Relaxed structures: P4/nmm Bi2OS2(001) on F-43m BeTe(100)

2 cells of Bi2OS2(001) on 2 of BeTe(100), with [1-10] along [001]; the film is strained by +1.0% and +1.0% in the plane and −0.6% along its normal. The learned potential PET-MAD placed the film on the substrate, for up to three pairs of terminations. DFT then relaxed up to 6 Å on each side of the interface, with the rest of the substrate held and the rest of the film rigid, and the same atoms of each slab alone.

The interface (14 Be, 16 Bi, 8 O, 16 S and 14 Te atoms), relaxed in r2SCAN+rVV10:
68
Lattice="3.9915 3.9915 0 -3.9915 3.9915 0 0 0 60.48" pbc="T T F"
Te -1.991 3.789 7.887
Te 1.998 4.192 7.889
Be -1.915 5.987 8.132
Be 0.003 0.01 9.352
Be 0.004 3.984 9.354
Te 0.015 1.995 10.81
Te -0.015 5.99 10.801
Be -1.996 1.996 12.207
Be 1.996 1.996 12.207
Te -1.996 3.992 13.619
Te 1.996 3.992 13.619
Be 0 0 15.03
Be 0 3.991 15.03
Te 0 1.996 16.441
Te 0 5.987 16.441
Be -1.996 1.996 17.852
Be 1.996 1.996 17.852
Te -1.996 3.992 19.263
Te 1.996 3.992 19.263
Be 0 4 20.671
Be 0 7.974 20.672
Te 0.001 1.996 22.062
Te 0.001 5.987 22.096
Be -1.96 2.014 23.487
Be 1.962 2.014 23.487
Te -2.095 3.987 24.924
Te 2.098 3.987 24.923
Be 0.002 4.466 25.806
S 0.003 5.149 27.797
S 0.004 1.371 28.175
Bi -1.993 3.213 28.308
Bi 2.003 3.214 28.307
S -2.005 3.288 30.816
S 2.018 3.287 30.815
Bi 0.006 1.294 32.156
Bi 0.006 5.285 32.156
O 0.006 3.289 33.395
O -1.989 5.286 33.397
O 2.003 5.285 33.397
O 0.007 7.28 33.395
Bi -1.99 3.289 34.638
Bi 2.002 3.289 34.638
S 0.007 1.293 35.982
S 0.007 5.285 35.982
Bi 0.007 1.293 38.483
Bi 0.007 5.284 38.483
S -1.991 3.29 38.816
S 2.001 3.29 38.816
S 0.006 1.294 41.822
S 0.006 5.286 41.822
Bi -1.989 3.289 42.155
Bi 2.003 3.289 42.155
S -1.989 3.289 44.655
S 2.003 3.289 44.655
Bi 0.006 1.294 45.993
Bi 0.006 5.285 45.993
O 0.006 3.289 47.232
O -1.989 5.286 47.234
O 2.003 5.285 47.234
O 0.007 7.28 47.232
Bi -1.99 3.289 48.475
Bi 2.002 3.289 48.475
S 0.006 1.294 49.787
S 0.006 5.286 49.787
Bi -0.005 1.295 52.269
Bi -0.005 5.286 52.269
S -1.98 3.301 52.561
S 2.012 3.301 52.561

The strained slab of P4/nmm Bi2OS2(001) alone (16 Bi, 8 O and 16 S atoms), relaxed in r2SCAN+rVV10:
40
Lattice="3.9915 3.9915 0 -3.9915 3.9915 0 0 0 38.4" pbc="T T F"
S 0.061 5.329 6.95
S 0.035 1.351 6.951
Bi -2.003 3.259 7.25
Bi 1.98 3.274 7.25
S -1.981 3.289 9.733
S 2.009 3.289 9.731
Bi 0.013 1.293 11.046
Bi 0.013 5.285 11.046
O 0.013 3.288 12.285
O -1.982 5.285 12.287
O 2.01 5.285 12.287
O 0.013 7.28 12.285
Bi -1.983 3.289 13.528
Bi 2.008 3.289 13.528
S 0.014 1.293 14.871
S 0.014 5.284 14.871
Bi 0.014 1.292 17.372
Bi 0.014 5.284 17.372
S -1.984 3.29 17.705
S 2.007 3.289 17.705
S 0.013 1.294 20.711
S 0.013 5.285 20.711
Bi -1.982 3.289 21.045
Bi 2.01 3.288 21.045
S -1.982 3.289 23.545
S 2.01 3.289 23.545
Bi 0.013 1.293 24.882
Bi 0.013 5.285 24.882
O 0.013 3.288 26.121
O -1.982 5.285 26.123
O 2.01 5.285 26.123
O 0.013 7.28 26.121
Bi -1.983 3.289 27.365
Bi 2.008 3.289 27.365
S 0.013 1.294 28.677
S 0.013 5.285 28.677
Bi 0.002 1.294 31.159
Bi 0.002 5.286 31.159
S -1.973 3.3 31.45
S 2.018 3.3 31.45

The interface (14 Be, 16 Bi, 8 O, 16 S and 14 Te atoms), relaxed in r2SCAN+rVV10:
68
Lattice="3.9915 3.9915 0 -3.9915 3.9915 0 0 0 61.44" pbc="T T F"
Te -1.99 3.984 6.863
Be -3.439 3.992 8.621
Be -0.546 3.994 8.628
Te 0 1.996 9.873
Te 0.002 5.991 9.875
Be 1.996 2.022 11.298
Be 1.996 5.963 11.299
Te -1.996 3.992 12.701
Te 1.996 3.992 12.701
Be 0 0 14.112
Be 0 3.991 14.112
Te 0 1.996 15.523
Te 0 5.987 15.523
Be -1.996 1.996 16.934
Be 1.996 1.996 16.934
Te -1.996 3.992 18.346
Te 1.996 3.992 18.346
Be 0 0 19.757
Be 0 3.991 19.757
Te -0.002 1.995 21.171
Te -0.001 5.987 21.151
Be -1.973 5.985 22.56
Be 1.969 5.985 22.564
Te -1.996 3.991 23.991
Te 1.994 3.986 23.991
Be -0.001 0.517 25.253
Be -0.002 3.466 25.255
Te -0.041 1.99 26.993
S 3.765 3.891 30.143
S -0.295 4.031 30.156
Bi 1.831 1.995 30.44
Bi 1.764 6.024 30.436
S 1.776 1.996 32.925
S 1.781 5.986 32.917
Bi -0.221 3.991 34.239
Bi 3.771 3.991 34.239
O -0.22 1.994 35.478
O -2.216 3.991 35.48
O 1.776 3.991 35.48
O -0.22 5.986 35.478
Bi 1.774 1.995 36.721
Bi 1.775 5.987 36.721
S -0.22 3.99 38.065
S 3.771 3.99 38.065
Bi -0.22 3.99 40.566
Bi 3.771 3.99 40.566
S 1.774 1.996 40.899
S 1.774 5.987 40.899
S -0.221 3.991 43.904
S 3.771 3.991 43.904
Bi 1.776 1.995 44.238
Bi 1.776 5.986 44.238
S 1.776 1.995 46.739
S 1.776 5.987 46.739
Bi -0.221 3.991 48.076
Bi 3.771 3.991 48.076
O -0.22 1.994 49.315
O -2.216 3.991 49.317
O 1.776 3.991 49.317
O -0.22 5.986 49.315
Bi 1.774 1.995 50.558
Bi 1.775 5.987 50.558
S -0.221 3.991 51.87
S 3.771 3.991 51.87
Bi -0.232 3.992 54.352
Bi 3.759 3.992 54.352
S 1.785 2.006 54.644
S 1.785 5.998 54.644
